Relaxed point defects in CuPS (Pbcn)

Each is one defect in a periodic cell, named by the atoms that it adds and removes. Nearby atoms may have rearranged, and its site needn't be the most stable one. Unless it was free, the lattice is the bulk crystal's, which may come from another functional.

One Cu vacancy (Cu31P32S32, charge -1), loosely relaxed in r2SCAN:
95
Lattice="0 12.5988 0 11.1123 6.2994 0 0 6.2994 -11.8538" pbc="T T T"
Cu 7.349 12.67 -10.852
Cu 9.377 15.805 -10.866
Cu 7.343 18.949 -10.854
Cu 9.379 22.079 -10.861
P 0.101 6.164 -10.728
P 5.465 9.344 -10.725
P 0.183 12.427 -10.711
P 5.454 15.615 -10.726
S 1.775 9.194 -10.515
S 3.728 12.237 -10.504
S 1.815 15.45 -10.535
S 3.759 18.623 -10.546
S 9.316 11.707 -10.19
S 7.384 14.894 -10.202
S 9.352 18.025 -10.185
S 7.377 21.177 -10.204
P 5.632 11.502 -10.071
P 11.068 14.609 -10.066
P 5.641 17.765 -10.058
P 11.057 20.877 -10.045
Cu 3.741 8.243 -9.911
Cu 3.77 14.45 -9.923
Cu 1.804 17.658 -9.895
Cu 9.316 11.384 -7.887
Cu 7.351 14.541 -7.911
Cu 9.324 17.679 -7.887
Cu 7.348 20.839 -7.912
P 0.077 8.334 -7.74
P 5.472 11.493 -7.738
S 1.775 11.795 -7.666
P 0.067 14.624 -7.722
P 5.484 17.784 -7.736
S 1.822 5.452 -7.594
S 3.744 8.61 -7.596
S 3.747 14.898 -7.604
S 9.303 9.181 -7.227
S 7.342 12.335 -7.229
S 9.311 15.473 -7.227
S 7.35 18.628 -7.234
P 5.643 9.341 -7.064
P 11.021 12.494 -7.059
P 5.639 15.63 -7.06
Cu 1.743 9.594 -6.995
P 11.031 18.783 -7.042
Cu 3.806 6.388 -6.929
Cu 3.753 12.656 -6.934
Cu 1.75 15.827 -6.938
Cu 9.361 9.377 -4.922
Cu 7.309 12.53 -4.93
Cu 9.36 15.673 -4.922
Cu 7.307 18.828 -4.93
P 0.099 6.425 -4.805
P 5.468 9.567 -4.804
P 0.092 12.727 -4.792
P 5.465 15.866 -4.8
S 1.798 9.738 -4.666
S 3.764 6.573 -4.623
S 3.758 12.872 -4.626
S 1.803 16.029 -4.63
S 7.363 10.305 -4.257
S 9.297 13.451 -4.257
S 7.362 16.603 -4.258
S 9.289 19.756 -4.255
P 5.627 7.419 -4.116
P 11.04 10.581 -4.131
P 5.624 13.715 -4.122
P 11.041 16.879 -4.136
Cu 1.798 7.539 -3.965
Cu 3.756 10.658 -3.961
Cu 1.797 13.828 -3.952
Cu 3.761 4.361 -3.945
Cu 9.327 7.527 -1.961
Cu 7.353 10.679 -1.956
Cu 9.33 13.823 -1.96
Cu 7.352 16.981 -1.957
P 0.079 4.288 -1.808
P 5.472 7.421 -1.787
P 0.075 10.576 -1.814
P 5.478 13.727 -1.797
S 3.727 4.004 -1.657
S 1.818 7.158 -1.67
S 3.73 10.305 -1.665
S 1.81 13.469 -1.658
S 7.364 6.584 -1.302
S 9.317 9.736 -1.315
S 7.365 12.883 -1.307
S 9.313 16.033 -1.312
P 5.648 9.567 -1.125
P 11.026 12.722 -1.097
P 5.645 15.871 -1.125
P 11.023 19.013 -1.119
Cu 1.744 9.38 -0.982
Cu 3.796 12.529 -0.994
Cu 1.736 3.094 -0.94
Cu 3.802 6.233 -0.934

One P vacancy (Cu32P31S32, charge +1), loosely relaxed in r2SCAN:
95
Lattice="0 12.5988 0 11.1123 6.2994 0 0 6.2994 -11.8538" pbc="T T T"
Cu 8.795 22.574 -11.151
Cu 7.317 12.68 -10.855
Cu 9.346 15.827 -10.869
Cu 7.332 18.956 -10.858
P 0.1 12.545 -10.775
P 0.125 6.177 -10.716
P 5.453 9.32 -10.714
P 5.432 15.639 -10.727
S 1.792 9.209 -10.556
S 1.578 15.45 -10.567
S 3.749 12.352 -10.533
S 3.72 18.612 -10.533
S 7.344 14.909 -10.184
S 9.334 18.05 -10.221
S 7.365 21.189 -10.18
S 9.323 11.823 -10.102
P 5.615 11.494 -10.049
Cu 3.577 14.641 -10.042
P 11.051 14.643 -10.037
P 5.614 17.789 -10.046
Cu 3.739 8.217 -9.883
Cu 1.766 11.394 -9.891
Cu 1.781 17.56 -9.884
Cu 7.373 14.551 -7.887
Cu 9.379 17.722 -7.941
Cu 7.386 20.854 -7.882
Cu 9.337 11.336 -7.834
P 0.083 8.355 -7.721
P 5.488 11.504 -7.727
P 0.154 14.641 -7.697
P 5.498 17.803 -7.72
S 1.827 5.451 -7.608
S 3.753 8.606 -7.593
S 1.835 11.758 -7.588
S 3.762 14.916 -7.642
S 9.377 9.16 -7.235
S 7.365 12.334 -7.232
S 9.326 15.528 -7.228
S 7.381 18.633 -7.239
P 5.654 9.345 -7.054
P 11.038 12.493 -7.051
P 5.647 15.638 -7.062
P 11.064 18.869 -7.054
Cu 3.807 6.391 -6.921
Cu 1.765 9.553 -6.932
Cu 3.808 12.71 -6.934
Cu 1.827 15.873 -6.853
Cu 9.34 9.322 -4.924
Cu 7.318 12.506 -4.937
Cu 9.366 15.653 -4.929
Cu 7.34 18.806 -4.937
P 0.109 6.397 -4.803
P 5.476 9.558 -4.793
P 0.119 12.681 -4.77
P 5.475 15.855 -4.791
S 3.778 6.55 -4.622
S 1.82 9.701 -4.635
S 3.772 12.866 -4.629
S 1.822 15.981 -4.604
S 7.375 10.29 -4.254
S 9.307 13.431 -4.286
S 7.374 16.591 -4.254
P 11.048 10.536 -4.151
S 9.322 19.733 -4.246
P 5.647 7.397 -4.128
P 5.638 13.699 -4.122
P 11.06 16.845 -4.121
Cu 1.809 7.508 -3.969
Cu 3.767 10.662 -3.957
Cu 3.773 4.351 -3.919
Cu 1.814 13.807 -3.908
Cu 9.338 7.51 -1.962
Cu 7.367 10.665 -1.957
Cu 9.356 13.743 -2.008
Cu 7.373 16.942 -1.941
P 0.09 4.232 -1.837
P 5.492 7.403 -1.801
P 0.12 10.535 -1.799
P 5.492 13.693 -1.797
S 1.817 7.114 -1.69
S 3.742 10.275 -1.672
S 3.736 3.987 -1.641
S 1.821 13.41 -1.64
S 9.359 15.956 -1.375
S 7.377 6.558 -1.305
S 9.33 9.706 -1.308
S 7.382 12.866 -1.298
P 5.648 9.553 -1.129
P 11.042 12.666 -1.097
P 5.648 15.839 -1.118
P 11.026 18.974 -1.114
Cu 1.757 3.021 -0.998
Cu 3.802 6.211 -0.981
Cu 3.815 12.477 -0.98
Cu 1.775 9.303 -0.927

One P vacancy (Cu32P31S32, charge -1), loosely relaxed in r2SCAN:
95
Lattice="0 12.5988 0 11.1123 6.2994 0 0 6.2994 -11.8538" pbc="T T T"
Cu 8.791 22.588 -11.145
Cu 7.325 12.676 -10.857
Cu 9.376 15.863 -10.851
Cu 7.367 18.948 -10.845
P 0.155 6.187 -10.729
P 5.455 9.323 -10.716
P 0.122 12.708 -10.684
P 5.45 15.636 -10.729
S 1.699 15.45 -10.596
S 1.793 9.238 -10.539
S 3.756 12.337 -10.54
S 3.745 18.629 -10.534
S 7.375 14.918 -10.202
S 9.366 18.08 -10.18
S 7.363 21.191 -10.186
P 5.626 11.485 -10.051
S 9.344 11.84 -10.108
Cu 3.651 14.586 -10.024
P 11.058 14.648 -10.041
P 5.636 17.786 -10.048
Cu 3.735 8.242 -9.884
Cu 1.75 11.448 -9.874
Cu 1.808 17.582 -9.919
Cu 7.368 14.532 -7.908
Cu 9.358 17.688 -7.9
Cu 7.368 20.845 -7.875
Cu 9.315 11.324 -7.838
P 0.06 14.527 -7.831
P 0.081 8.319 -7.719
P 5.469 11.485 -7.729
P 5.478 17.778 -7.731
S 1.799 5.394 -7.599
S 3.734 8.578 -7.584
S 1.805 11.733 -7.561
S 3.745 14.897 -7.637
S 9.329 9.154 -7.213
S 7.347 12.321 -7.235
S 9.32 15.482 -7.222
S 7.356 18.616 -7.238
P 5.641 9.32 -7.061
P 11.023 12.459 -7.053
P 5.639 15.614 -7.075
P 11.024 18.832 -6.998
Cu 3.776 6.349 -6.926
Cu 1.75 9.527 -6.931
Cu 3.786 12.687 -6.931
Cu 1.731 15.747 -6.934
Cu 9.364 9.353 -4.931
Cu 7.32 12.501 -4.932
Cu 9.371 15.653 -4.915
Cu 7.341 18.812 -4.935
P 0.105 6.385 -4.804
P 5.472 9.551 -4.805
P 0.119 12.667 -4.775
P 5.476 15.847 -4.805
S 3.779 6.547 -4.621
S 1.813 9.694 -4.629
S 3.777 12.864 -4.625
S 1.799 15.994 -4.636
S 7.371 10.281 -4.254
S 9.307 13.426 -4.266
S 7.374 16.587 -4.257
S 9.32 19.738 -4.248
P 5.65 7.396 -4.129
P 11.046 10.543 -4.127
P 5.646 13.7 -4.12
P 11.056 16.85 -4.1
Cu 3.76 4.331 -3.961
Cu 1.805 7.494 -3.971
Cu 3.767 10.652 -3.972
Cu 1.811 13.807 -3.951
Cu 9.353 7.52 -1.96
Cu 7.377 10.668 -1.96
Cu 9.357 13.748 -1.981
Cu 7.374 16.945 -1.938
P 0.099 4.291 -1.797
P 5.492 7.415 -1.802
P 0.143 10.545 -1.806
P 5.492 13.707 -1.796
S 3.742 4.003 -1.663
S 1.815 7.14 -1.692
S 3.765 10.307 -1.69
S 1.828 13.45 -1.65
S 9.368 15.976 -1.366
S 7.382 6.569 -1.308
S 9.337 9.731 -1.297
S 7.38 12.871 -1.292
P 5.661 9.566 -1.129
P 5.648 15.85 -1.116
P 11.038 18.995 -1.118
Cu 1.757 3.066 -0.994
Cu 3.797 6.229 -0.988
Cu 3.812 12.507 -0.977
P 11.045 12.713 -1.034
Cu 1.796 9.362 -0.932

One P vacancy (Cu32P31S32, charge -3), loosely relaxed in r2SCAN:
95
Lattice="0 12.5988 0 11.1123 6.2994 0 0 6.2994 -11.8538" pbc="T T T"
Cu 7.325 12.66 -10.86
Cu 9.332 15.943 -10.834
Cu 7.338 18.896 -10.815
Cu 9.474 21.96 -10.832
P 0.063 6.202 -10.722
P 5.469 9.337 -10.734
P 5.459 15.65 -10.717
S 1.734 9.166 -10.636
S 3.726 12.354 -10.551
S 1.798 15.556 -10.496
S 3.708 18.64 -10.54
S 9.3 11.668 -10.232
S 7.374 14.88 -10.219
S 9.294 18.068 -10.164
S 7.378 21.19 -10.222
P 5.608 11.506 -10.079
P 10.949 14.66 -10.081
P 0.03 14.348 -10.026
P 5.61 17.815 -10.048
Cu 3.725 8.271 -9.918
Cu 3.737 14.573 -9.918
Cu 1.753 17.724 -9.877
Cu 2.001 11.145 -9.732
Cu 9.255 17.681 -7.964
Cu 9.297 11.382 -7.925
Cu 7.334 14.579 -7.931
Cu 7.326 20.85 -7.942
P 0.049 8.363 -7.757
P 0.037 14.651 -7.838
P 5.462 11.504 -7.744
P 5.446 17.806 -7.734
S 1.777 5.46 -7.581
S 3.722 8.616 -7.605
S 1.76 11.812 -7.617
S 3.734 14.916 -7.596
S 9.269 9.194 -7.232
S 7.331 12.353 -7.242
S 9.291 15.477 -7.195
S 7.3 18.646 -7.209
P 5.632 9.346 -7.077
P 10.98 12.526 -7.086
P 5.63 15.659 -7.06
P 10.932 18.818 -7.085
Cu 1.729 9.585 -6.975
Cu 1.709 15.813 -6.955
Cu 3.756 6.396 -6.93
Cu 3.774 12.694 -6.928
Cu 9.352 9.377 -4.953
Cu 7.349 12.539 -4.927
Cu 9.369 15.641 -4.896
Cu 7.31 18.824 -4.922
P 0.097 6.409 -4.83
P 5.47 9.567 -4.804
P 0.089 12.712 -4.833
P 5.47 15.863 -4.795
S 1.799 9.726 -4.653
S 1.803 16.019 -4.656
S 3.776 6.577 -4.63
S 3.78 12.873 -4.619
S 7.365 10.304 -4.258
S 7.373 16.597 -4.253
S 9.299 19.755 -4.26
P 11.031 10.577 -4.171
S 9.327 13.431 -4.183
P 5.636 7.422 -4.114
P 5.652 13.718 -4.111
P 11.041 16.875 -4.123
Cu 3.757 4.361 -3.961
Cu 1.788 7.511 -3.969
Cu 3.759 10.652 -3.951
Cu 1.791 13.82 -3.978
Cu 9.368 7.537 -1.963
Cu 7.378 10.683 -1.936
Cu 7.391 16.94 -1.936
P 0.097 4.359 -1.84
P 5.515 7.42 -1.782
P 0.105 10.541 -1.785
P 5.52 13.698 -1.776
Cu 9.475 13.693 -1.84
S 3.75 4.017 -1.66
S 1.83 7.158 -1.717
S 3.749 10.293 -1.661
S 1.823 13.425 -1.684
S 7.41 6.567 -1.318
S 9.352 9.731 -1.334
S 7.411 12.878 -1.274
S 9.359 15.974 -1.303
Cu 1.747 3.068 -1.099
P 5.67 9.569 -1.116
P 5.662 15.851 -1.121
P 11.032 18.99 -1.125
Cu 3.796 6.266 -1.013
Cu 3.815 12.515 -0.991
Cu 1.767 9.332 -0.934
P 0.038 6.285 -0.83

One P vacancy (Cu32P31S32, charge -5), loosely relaxed in r2SCAN:
95
Lattice="0 12.5988 0 11.1123 6.2994 0 0 6.2994 -11.8538" pbc="T T T"
Cu 7.345 12.712 -10.852
Cu 9.445 15.905 -10.928
Cu 7.385 18.971 -10.824
P 0.136 6.235 -10.721
P 5.502 9.357 -10.714
P 5.507 15.64 -10.725
S 1.803 9.28 -10.558
S 3.753 12.338 -10.556
P 0.095 12.833 -10.619
S 1.896 15.53 -10.512
S 3.789 18.71 -10.549
Cu 9.631 22.133 -10.549
S 9.342 11.842 -10.167
S 7.465 14.951 -10.237
S 9.369 18.071 -10.174
S 7.43 21.21 -10.219
P 5.649 11.506 -10.06
P 11.063 14.681 -10.064
P 5.655 17.802 -10.067
Cu 1.842 17.696 -9.961
Cu 3.751 8.32 -9.884
Cu 3.811 14.568 -9.913
Cu 1.732 11.536 -9.848
P 11.057 21.3 -8.944
Cu 9.286 11.345 -7.851
Cu 7.367 14.6 -7.947
Cu 9.379 17.792 -7.875
Cu 7.31 20.873 -7.925
P 0.057 8.357 -7.701
P 5.46 11.511 -7.722
P 5.469 17.797 -7.725
S 1.776 5.52 -7.628
S 3.691 8.617 -7.566
S 3.697 14.901 -7.598
S 1.768 11.718 -7.539
Cu 1.469 15.78 -7.372
S 9.261 9.156 -7.33
S 7.325 12.379 -7.237
S 9.309 15.536 -7.203
S 7.343 18.631 -7.229
P 5.619 9.319 -7.076
P 10.976 12.502 -7.063
P 5.614 15.623 -7.092
P 11.031 19.024 -7.024
Cu 3.764 6.375 -6.924
Cu 1.707 9.551 -6.862
Cu 3.734 12.668 -6.947
Cu 9.336 9.268 -5.097
Cu 7.315 12.474 -4.924
P 0.108 12.584 -4.875
Cu 9.357 15.602 -4.883
S 1.744 15.906 -4.911
Cu 7.32 18.791 -4.932
P 0.096 6.313 -4.809
P 5.435 9.528 -4.814
P 5.461 15.822 -4.821
S 3.736 6.521 -4.616
S 3.76 12.835 -4.626
S 1.743 9.662 -4.548
S 7.353 10.23 -4.292
S 9.322 19.683 -4.282
P 11.007 10.409 -4.249
S 9.309 13.368 -4.227
S 7.36 16.551 -4.228
Cu 3.664 4.233 -4.056
P 5.616 7.359 -4.136
P 5.631 13.676 -4.131
Cu 3.729 10.612 -3.959
Cu 1.757 13.766 -3.99
P 10.976 16.824 -3.968
Cu 1.741 7.443 -3.889
P 0.147 4.279 -1.998
Cu 9.374 7.474 -2.018
Cu 7.391 10.632 -1.972
Cu 9.371 13.765 -1.902
Cu 7.432 16.898 -1.88
P 5.485 7.388 -1.802
P 5.49 13.704 -1.8
S 3.733 3.977 -1.712
S 3.761 10.277 -1.661
P 0.102 10.464 -1.699
S 1.814 13.418 -1.679
S 1.77 7.125 -1.616
S 9.387 9.699 -1.394
S 7.388 6.553 -1.316
S 7.372 12.842 -1.304
P 5.679 9.54 -1.127
P 5.653 15.845 -1.121
S 9.357 15.945 -1.085
P 11.032 18.956 -1.116
Cu 1.745 3.058 -1.025
Cu 3.778 6.214 -1.002
Cu 3.807 12.501 -1.004
Cu 1.794 9.329 -0.881
P 11.007 12.614 -0.945

One P vacancy (Cu32P31S32, charge -2, atomic moments summing to 0.7 μB), loosely relaxed in r2SCAN:
95
Lattice="0 12.5988 0 11.1123 6.2994 0 0 6.2994 -11.8538" pbc="T T T"
Cu 8.786 22.599 -11.15
Cu 7.321 12.662 -10.857
Cu 9.381 15.856 -10.858
Cu 7.37 18.942 -10.842
P 0.159 6.197 -10.723
P 5.451 9.33 -10.718
P 0.096 12.734 -10.706
P 5.461 15.634 -10.725
S 1.723 15.484 -10.567
S 1.789 9.241 -10.53
S 3.743 12.35 -10.54
S 3.753 18.642 -10.534
S 7.389 14.91 -10.21
S 9.356 18.057 -10.183
S 7.357 21.192 -10.196
P 5.611 11.489 -10.055
S 9.346 11.84 -10.104
P 5.64 17.787 -10.054
Cu 3.675 14.606 -10.001
P 11.053 14.647 -10.047
Cu 3.735 8.25 -9.888
Cu 1.734 11.474 -9.895
Cu 1.811 17.61 -9.915
Cu 7.365 14.533 -7.918
Cu 9.34 17.684 -7.894
Cu 7.369 20.842 -7.882
Cu 9.318 11.324 -7.827
P 0.06 14.517 -7.845
P 0.078 8.314 -7.718
P 5.462 11.487 -7.73
P 5.475 17.774 -7.732
S 1.808 5.398 -7.588
S 3.737 8.583 -7.585
S 1.791 11.726 -7.572
S 3.741 14.898 -7.625
S 9.321 9.147 -7.216
S 7.342 12.319 -7.239
S 9.317 15.472 -7.22
S 7.346 18.614 -7.235
P 5.646 9.323 -7.067
P 5.64 15.612 -7.076
P 11.029 12.458 -7.049
P 11.009 18.829 -7.008
Cu 3.78 6.352 -6.925
Cu 1.746 9.524 -6.93
Cu 3.769 12.68 -6.934
Cu 1.71 15.733 -6.941
Cu 9.371 9.352 -4.938
Cu 7.325 12.502 -4.934
Cu 9.375 15.653 -4.912
Cu 7.341 18.812 -4.934
P 0.109 6.379 -4.802
P 5.479 9.55 -4.808
P 0.126 12.66 -4.788
P 5.476 15.846 -4.807
S 3.779 6.554 -4.618
S 1.815 9.689 -4.623
S 3.78 12.863 -4.626
S 1.814 15.994 -4.642
S 7.376 10.28 -4.256
S 9.311 13.425 -4.262
S 7.373 16.582 -4.255
S 9.325 19.731 -4.25
P 5.65 7.398 -4.126
P 11.053 10.531 -4.136
P 5.649 13.7 -4.123
P 11.059 16.851 -4.093
Cu 3.765 4.335 -3.961
Cu 3.775 10.648 -3.972
Cu 1.809 13.803 -3.953
Cu 1.799 7.487 -3.948
Cu 9.359 7.515 -1.96
Cu 7.379 10.665 -1.954
Cu 9.358 13.742 -1.974
Cu 7.373 16.941 -1.93
P 0.106 4.283 -1.824
P 5.499 7.418 -1.799
P 0.149 10.542 -1.798
P 5.493 13.71 -1.798
S 3.737 4.009 -1.663
S 1.806 7.146 -1.671
S 3.769 10.306 -1.687
S 1.829 13.451 -1.648
S 9.37 15.972 -1.369
S 7.387 6.565 -1.307
S 9.342 9.725 -1.311
S 7.379 12.87 -1.294
P 5.667 9.564 -1.123
P 5.64 15.852 -1.116
P 11.04 18.99 -1.114
Cu 1.757 3.071 -0.986
Cu 3.798 6.243 -0.987
Cu 3.814 12.51 -0.981
P 11.036 12.68 -1.041
Cu 1.794 9.376 -0.914

One interstitial Cu atom (Cu33P32S32, charge +1), relaxed in r2SCAN:
97
Lattice="0 12.5988 0 11.1123 6.2994 0 0 6.2994 -11.8538" pbc="T T T"
Cu 9.342 13.589 -11.552
Cu 7.315 18.968 -10.858
Cu 9.371 22.074 -10.91
Cu 7.214 12.636 -10.841
Cu 9.388 15.895 -10.838
P 0.218 6.119 -10.691
P 5.461 9.304 -10.732
P 0.106 12.475 -10.733
P 5.444 15.638 -10.732
S 1.811 9.173 -10.554
S 1.807 15.435 -10.555
S 3.741 12.307 -10.55
S 3.761 18.605 -10.548
S 9.352 11.689 -10.168
S 7.362 14.898 -10.183
S 9.307 18.054 -10.174
S 7.384 21.189 -10.193
P 5.592 11.429 -10.027
P 11.082 14.591 -10.025
P 5.641 17.768 -10.046
P 11.042 20.906 -10.041
Cu 3.754 8.204 -9.898
Cu 1.791 11.368 -9.881
Cu 3.765 14.505 -9.889
Cu 1.876 17.588 -9.817
Cu 9.303 11.377 -7.851
Cu 7.348 14.525 -7.891
Cu 9.311 17.679 -7.878
Cu 7.346 20.829 -7.904
P 0.066 8.339 -7.693
P 5.466 11.472 -7.716
P 0.069 14.631 -7.722
P 5.478 17.782 -7.728
S 1.821 5.457 -7.565
S 3.741 8.597 -7.603
S 1.82 11.749 -7.596
S 3.744 14.896 -7.596
S 9.301 9.176 -7.232
S 7.334 12.324 -7.233
S 9.298 15.479 -7.227
S 7.342 18.627 -7.227
P 5.639 9.322 -7.052
P 5.641 15.631 -7.055
P 11.023 18.781 -7.056
P 11.017 12.491 -7.04
Cu 3.807 6.385 -6.918
Cu 1.755 9.535 -6.931
Cu 3.796 12.679 -6.917
Cu 1.75 15.83 -6.934
Cu 9.358 9.381 -4.93
Cu 7.311 12.518 -4.93
Cu 9.358 15.663 -4.922
Cu 7.302 18.815 -4.928
P 0.091 6.424 -4.794
P 5.462 9.566 -4.798
P 0.113 12.708 -4.812
P 5.468 15.866 -4.798
S 3.766 6.571 -4.621
S 1.815 9.718 -4.634
S 3.77 12.871 -4.621
S 1.806 16.025 -4.631
S 7.36 10.299 -4.26
S 9.288 13.45 -4.259
S 7.366 16.598 -4.258
S 9.301 19.748 -4.307
P 11.049 16.859 -4.153
P 5.628 7.418 -4.123
P 11.043 10.575 -4.141
P 5.635 13.715 -4.123
Cu 3.761 4.364 -3.955
Cu 1.801 7.523 -3.961
Cu 1.807 13.828 -3.975
Cu 3.761 10.669 -3.95
Cu 9.365 7.515 -2.09
Cu 7.329 10.69 -1.968
Cu 9.314 13.83 -1.97
Cu 7.346 16.973 -1.966
P 0.078 4.296 -1.824
P 5.456 7.442 -1.81
P 0.075 10.562 -1.836
P 5.484 13.729 -1.804
S 3.735 4.01 -1.665
S 1.811 7.16 -1.666
S 3.723 10.314 -1.662
S 1.832 13.482 -1.68
S 7.353 6.587 -1.329
S 9.307 9.76 -1.334
S 7.362 12.883 -1.302
S 9.309 16.043 -1.329
P 5.635 9.577 -1.128
P 11.015 12.731 -1.129
P 5.644 15.866 -1.125
P 11.075 18.993 -1.128
Cu 1.747 3.098 -0.997
Cu 3.796 6.225 -0.999
Cu 1.743 9.378 -0.999
Cu 3.802 12.533 -0.998

One interstitial Cu atom (Cu33P32S32, charge -1), loosely relaxed in r2SCAN:
97
Lattice="0 12.5988 0 11.1123 6.2994 0 0 6.2994 -11.8538" pbc="T T T"
Cu 9.308 21.94 -10.986
P 0.161 6.037 -10.901
Cu 9.214 16.049 -10.897
Cu 7.228 18.993 -10.918
Cu 7.372 12.67 -10.843
P 5.427 9.344 -10.732
P 0.08 12.489 -10.732
P 5.399 15.651 -10.732
S 1.831 9.201 -10.585
S 3.776 12.355 -10.56
S 1.803 15.425 -10.57
S 3.728 18.645 -10.544
S 9.306 11.552 -10.262
Cu 9.741 13.799 -10.177
S 7.38 14.897 -10.18
S 9.228 18.21 -10.182
S 7.321 21.175 -10.194
P 5.644 11.489 -10.065
P 5.597 17.772 -10.07
P 11.036 20.913 -10.073
Cu 3.743 8.239 -9.856
Cu 1.806 11.404 -9.904
Cu 3.748 14.523 -9.861
Cu 1.818 17.617 -9.892
P 11.051 15.522 -9.641
Cu 9.333 11.393 -7.956
Cu 7.358 14.52 -7.893
Cu 9.303 17.671 -7.89
Cu 7.352 20.843 -7.899
P 5.483 11.484 -7.737
P 0.075 14.626 -7.739
P 5.458 17.785 -7.74
S 1.781 5.469 -7.616
P 0.106 8.48 -7.64
S 3.751 8.595 -7.578
S 1.841 11.748 -7.595
S 3.738 14.903 -7.581
S 9.314 9.181 -7.24
S 7.356 12.312 -7.243
S 7.323 18.632 -7.242
P 5.649 9.338 -7.051
P 10.99 12.543 -7.068
S 9.261 15.496 -7.145
P 5.647 15.63 -7.068
P 11.027 18.766 -7.075
Cu 3.769 6.365 -6.925
Cu 3.808 12.68 -6.928
Cu 1.739 15.856 -6.946
Cu 1.841 9.554 -6.82
Cu 9.36 9.343 -4.928
Cu 7.307 12.503 -4.943
Cu 9.318 15.639 -4.885
Cu 7.305 18.814 -4.943
P 0.085 6.372 -4.834
P 5.469 9.559 -4.794
P 0.093 12.666 -4.821
P 5.459 15.854 -4.811
S 3.764 6.551 -4.623
S 1.857 9.703 -4.573
S 3.767 12.862 -4.631
S 1.789 15.99 -4.638
S 7.37 10.281 -4.256
S 9.29 13.409 -4.262
S 7.344 16.6 -4.251
S 9.298 19.719 -4.281
P 11.044 16.795 -4.175
P 5.628 7.405 -4.126
P 11.032 10.553 -4.13
P 5.631 13.705 -4.136
Cu 3.746 4.336 -3.967
Cu 1.782 7.484 -3.977
Cu 1.78 13.785 -3.973
Cu 3.799 10.681 -3.914
Cu 9.343 7.461 -1.978
Cu 7.345 10.638 -1.953
Cu 9.311 13.793 -1.981
Cu 7.329 16.978 -1.958
P 0.086 10.512 -1.92
P 0.072 4.242 -1.815
P 5.471 7.412 -1.8
P 5.467 13.714 -1.816
S 3.72 3.979 -1.676
S 1.799 7.107 -1.68
S 1.788 13.413 -1.691
S 3.722 10.296 -1.644
S 9.3 16.003 -1.383
S 7.359 6.575 -1.307
S 9.315 9.686 -1.322
S 7.346 12.856 -1.34
P 11.014 18.881 -1.163
P 5.63 9.553 -1.11
P 11.003 12.686 -1.133
P 5.636 15.854 -1.129
Cu 1.728 3.025 -1.013
Cu 3.796 6.197 -1.009
Cu 1.736 9.333 -1.017
Cu 3.782 12.525 -0.999

One interstitial P atom (Cu32P33S32, charge +1), loosely relaxed in r2SCAN:
97
Lattice="0 12.5988 0 11.1123 6.2994 0 0 6.2994 -11.8538" pbc="T T T"
Cu 9.314 21.798 -11.016
Cu 7.302 12.758 -10.852
Cu 9.452 15.836 -10.894
Cu 7.309 18.803 -10.948
P 0.233 6.301 -10.759
P 5.474 9.335 -10.732
P 0.104 12.453 -10.71
P 5.42 15.627 -10.745
S 1.935 9.271 -10.553
S 3.687 12.316 -10.544
S 1.789 15.458 -10.543
S 3.757 18.636 -10.547
S 7.358 14.963 -10.195
S 9.31 18.025 -10.176
S 7.277 20.955 -10.219
P 0.091 8.43 -10.071
P 5.609 17.74 -10.055
P 5.566 11.526 -10.045
P 11.045 20.881 -10.042
Cu 3.801 8.225 -9.857
S 8.493 10.966 -9.947
Cu 3.742 14.504 -9.9
Cu 1.819 17.652 -9.894
Cu 1.78 11.397 -9.813
P 9.422 12.775 -9.753
Cu 7.374 14.573 -7.899
Cu 9.325 17.703 -7.878
Cu 7.357 20.842 -7.911
Cu 9.353 11.374 -7.829
P 0.12 8.387 -7.717
P 5.491 11.531 -7.709
P 0.093 14.648 -7.719
P 5.485 17.796 -7.729
S 1.846 5.464 -7.604
S 3.773 8.626 -7.582
S 1.832 11.776 -7.557
S 3.759 14.921 -7.608
S 9.321 9.176 -7.192
S 9.344 15.501 -7.222
S 7.351 18.638 -7.229
P 5.671 9.365 -7.054
S 7.318 12.391 -7.133
P 5.653 15.654 -7.05
P 11.087 12.528 -7.033
P 11.029 18.803 -7.037
Cu 3.819 6.406 -6.919
Cu 1.789 9.567 -6.904
Cu 3.81 12.72 -6.909
Cu 1.769 15.85 -6.93
Cu 9.371 9.37 -4.896
Cu 9.375 15.691 -4.915
Cu 7.324 18.83 -4.93
P 0.114 6.425 -4.77
P 5.49 9.581 -4.794
Cu 7.323 12.537 -4.847
P 0.105 12.738 -4.793
P 5.484 15.882 -4.793
S 3.781 6.592 -4.618
S 1.828 9.734 -4.613
S 3.78 12.89 -4.614
S 1.829 16.049 -4.631
S 9.319 13.472 -4.254
S 7.38 16.615 -4.255
S 9.304 19.756 -4.252
S 7.384 10.307 -4.241
P 5.649 7.424 -4.118
P 11.059 10.573 -4.123
P 5.635 13.738 -4.094
P 11.065 16.885 -4.128
Cu 3.786 4.388 -3.955
Cu 3.786 10.681 -3.951
Cu 1.814 13.853 -3.978
Cu 1.817 7.538 -3.935
Cu 9.356 7.54 -1.97
Cu 9.365 13.829 -1.956
Cu 7.366 16.999 -1.963
Cu 7.365 10.666 -1.949
P 0.103 4.276 -1.808
P 5.493 7.431 -1.794
P 0.107 10.596 -1.811
P 5.5 13.728 -1.788
S 3.778 4.019 -1.673
S 3.739 10.313 -1.665
S 1.844 13.483 -1.684
S 1.827 7.161 -1.65
S 7.395 6.599 -1.304
S 9.335 9.738 -1.32
S 7.393 12.873 -1.349
S 9.336 16.048 -1.349
P 5.648 9.572 -1.129
P 11.045 12.707 -1.106
P 5.68 15.87 -1.119
P 11.056 19.046 -1.139
Cu 1.8 3.095 -1.001
Cu 3.811 6.23 -0.989
Cu 1.76 9.381 -0.988
Cu 3.81 12.53 -0.995
